Relaxed structures from a DFT study of CH3N(CH3)CH2C(CH3)O adsorbed on Ni/Si-terminated NiSi(111)

They can include metastable forms and reference structures, such as a clean host or a free molecule. Learned potentials proposed many of the starting structures, and made any amorphous part.

A slab (C5H11NNi42OSi48), relaxed in rev-vdW-DF2 with the first 51 atoms held:
108
Lattice="12.2077 0 0 -3.6401 9.4845 0 0 0 25" pbc="T T F"
Si 10.925 0.632 6
Si 5.643 3.794 6
Si 0.36 6.955 6
Ni 10.224 2.833 6.214
Ni 4.942 5.995 6.214
Ni -0.341 9.156 6.214
Si 5.426 0.475 6.349
Si 0.144 3.637 6.349
Si 7.069 6.798 6.349
Si 1.746 1.488 6.425
Si 8.671 4.65 6.425
Si 3.389 7.811 6.425
Ni 3.874 2.291 6.56
Ni -1.409 5.453 6.56
Ni 5.516 8.614 6.56
Si 8.455 1.331 6.774
Si 3.172 4.492 6.774
Si -2.11 7.654 6.774
Ni 6.365 2.25 7.511
Ni 1.083 5.412 7.511
Ni 8.008 8.573 7.511
Ni -0.119 1.743 7.78
Ni 6.806 4.905 7.78
Ni 1.523 8.066 7.78
Si 9.998 2.662 8.517
Si 4.716 5.824 8.517
Si -0.567 8.985 8.517
Ni 2.372 1.702 8.731
Ni 9.297 4.863 8.731
Ni 4.015 8.025 8.731
Si 6.102 0.357 8.942
Si 4.499 2.505 8.866
Si 0.82 3.518 8.942
Si -0.783 5.667 8.866
Si 7.745 6.68 8.942
Si 6.142 8.828 8.866
Ni 8.229 1.16 9.077
Ni 2.947 4.321 9.077
Ni -2.336 7.483 9.077
Si 0.603 0.2 9.291
Si 7.528 3.361 9.291
Si 2.246 6.522 9.291
Ni 10.721 1.119 10.028
Ni 5.438 4.28 10.028
Ni 0.156 7.441 10.028
Ni 4.236 0.612 10.296
Ni -1.046 3.773 10.296
Ni 5.879 6.934 10.296
Si 2.147 1.531 11.033
Si 9.072 4.692 11.033
Si 3.789 7.854 11.033
Ni 6.734 0.564 11.211
Ni 1.438 3.742 11.244
Ni 8.368 6.87 11.234
Si 8.857 1.353 11.415
Si 3.584 4.51 11.414
Si -1.709 7.666 11.409
Si 5.187 2.365 11.479
Si -0.115 5.55 11.461
Si 6.811 8.688 11.48
Ni 0.389 0.005 11.579
Ni 7.327 3.178 11.59
Ni 2.025 6.337 11.585
Si -0.285 2.223 11.717
Si 6.585 5.395 11.785
Si 1.347 8.562 11.791
Ni 4.469 6.308 12.546
Ni -0.774 9.457 12.529
Ni 9.708 3.094 12.683
Ni 3.299 2.611 12.842
Ni -2.006 5.765 12.871
Ni 4.946 8.96 12.875
Si 6.574 0.333 13.612
Si 1.285 3.437 13.636
Si 8.16 6.567 13.633
Ni 5.743 2.569 13.691
Ni 0.455 5.661 13.68
Ni 7.4 8.818 13.708
Ni -0.402 1.804 13.861
Si 2.58 6.395 13.95
Si 7.84 3.459 14.04
Si 4.175 4.405 14.041
Ni 6.327 5.108 13.971
Si -1.026 7.559 13.97
Ni 1.16 8.197 13.977
Si -2.672 9.455 13.955
Si 9.628 1.139 14.08
Si 4.227 0.923 14.228
Si -1.073 4.059 14.189
Si 5.805 7.29 14.255
O 9.134 1.593 15.641
C 8.452 2.847 15.829
N -1.444 4.068 16.179
H 6.544 1.901 16.267
H -1.592 6.187 16.315
H 8.824 4.867 16.417
H 11.272 2.015 16.478
H 0.055 5.533 16.539
H 0.437 3.169 16.592
C 9.313 3.89 16.557
C 7.247 2.602 16.737
C -0.62 3.001 16.834
C -1.007 5.373 16.761
H 6.704 3.539 16.937
H 9.323 3.671 17.643
H 7.592 2.168 17.692
H -0.769 3.071 17.924
H -1.172 5.348 17.85

A slab (C5H11NNi42OSi48), relaxed in rev-vdW-DF2 with the first 51 atoms held:
108
Lattice="12.2077 0 0 -3.6401 9.4845 0 0 0 25" pbc="T T F"
Si 10.925 0.632 6
Si 5.643 3.794 6
Si 0.36 6.955 6
Ni 10.224 2.833 6.214
Ni 4.942 5.995 6.214
Ni -0.341 9.156 6.214
Si 5.426 0.475 6.349
Si 0.144 3.637 6.349
Si 7.069 6.798 6.349
Si 1.746 1.488 6.425
Si 8.671 4.65 6.425
Si 3.389 7.811 6.425
Ni 3.874 2.291 6.56
Ni -1.409 5.453 6.56
Ni 5.516 8.614 6.56
Si 8.455 1.331 6.774
Si 3.172 4.492 6.774
Si -2.11 7.654 6.774
Ni 6.365 2.25 7.511
Ni 1.083 5.412 7.511
Ni 8.008 8.573 7.511
Ni -0.119 1.743 7.78
Ni 6.806 4.905 7.78
Ni 1.523 8.066 7.78
Si 9.998 2.662 8.517
Si 4.716 5.824 8.517
Si -0.567 8.985 8.517
Ni 2.372 1.702 8.731
Ni 9.297 4.863 8.731
Ni 4.015 8.025 8.731
Si 6.102 0.357 8.942
Si 4.499 2.505 8.866
Si 0.82 3.518 8.942
Si -0.783 5.667 8.866
Si 7.745 6.68 8.942
Si 6.142 8.828 8.866
Ni 8.229 1.16 9.077
Ni 2.947 4.321 9.077
Ni -2.336 7.483 9.077
Si 0.603 0.2 9.291
Si 7.528 3.361 9.291
Si 2.246 6.522 9.291
Ni 10.721 1.119 10.028
Ni 5.438 4.28 10.028
Ni 0.156 7.441 10.028
Ni 4.236 0.612 10.296
Ni -1.046 3.773 10.296
Ni 5.879 6.934 10.296
Si 2.147 1.531 11.033
Si 9.072 4.692 11.033
Si 3.789 7.854 11.033
Ni 6.724 0.58 11.229
Ni 1.442 3.71 11.225
Ni 8.379 6.887 11.212
Si 8.868 1.351 11.413
Si 3.574 4.495 11.418
Si -1.702 7.679 11.426
Si 5.17 2.388 11.468
Si -0.114 5.526 11.486
Si 6.825 8.689 11.475
Ni 0.393 0.008 11.573
Ni 7.307 3.174 11.586
Ni 2.039 6.329 11.588
Si 1.357 8.544 11.702
Si -0.338 2.231 11.779
Si 6.631 5.399 11.791
Ni 4.513 6.283 12.531
Ni 9.749 3.15 12.552
Ni -0.871 9.433 12.687
Ni 4.939 8.93 12.831
Ni 3.283 2.59 12.87
Ni -1.972 5.818 12.896
Si 6.59 0.295 13.614
Si 1.241 3.404 13.622
Si 8.212 6.664 13.606
Ni 5.726 2.497 13.703
Ni 0.481 5.656 13.71
Ni 7.361 8.893 13.689
Ni 1.312 8.089 13.839
Si 0.884 0.266 14.045
Si 9.456 1.239 14.044
Ni -0.598 1.946 13.963
Si 7.857 3.223 13.951
Si 4.261 4.368 13.998
Ni 6.444 5.028 13.978
Si 2.625 6.225 13.977
Si -0.897 7.511 14.078
Si 4.241 0.834 14.185
Si 5.867 7.24 14.233
Si -1.109 4.131 14.253
O -2.379 9.302 15.636
C -1.428 8.247 15.848
N 3.966 0.694 16.172
H 9.294 6.71 16.236
H 2.114 1.76 16.265
H 3.6 2.769 16.378
H 5.979 0.05 16.459
H 5.725 1.82 16.576
H 0.607 8.118 16.57
C -0.228 8.835 16.614
C 3.123 1.826 16.678
C -2.052 7.175 16.736
C 5.307 0.836 16.826
H -1.324 6.38 16.963
H -2.401 7.622 17.683
H -0.512 8.975 17.675
H 3.076 1.764 17.777
H 5.178 0.742 17.916
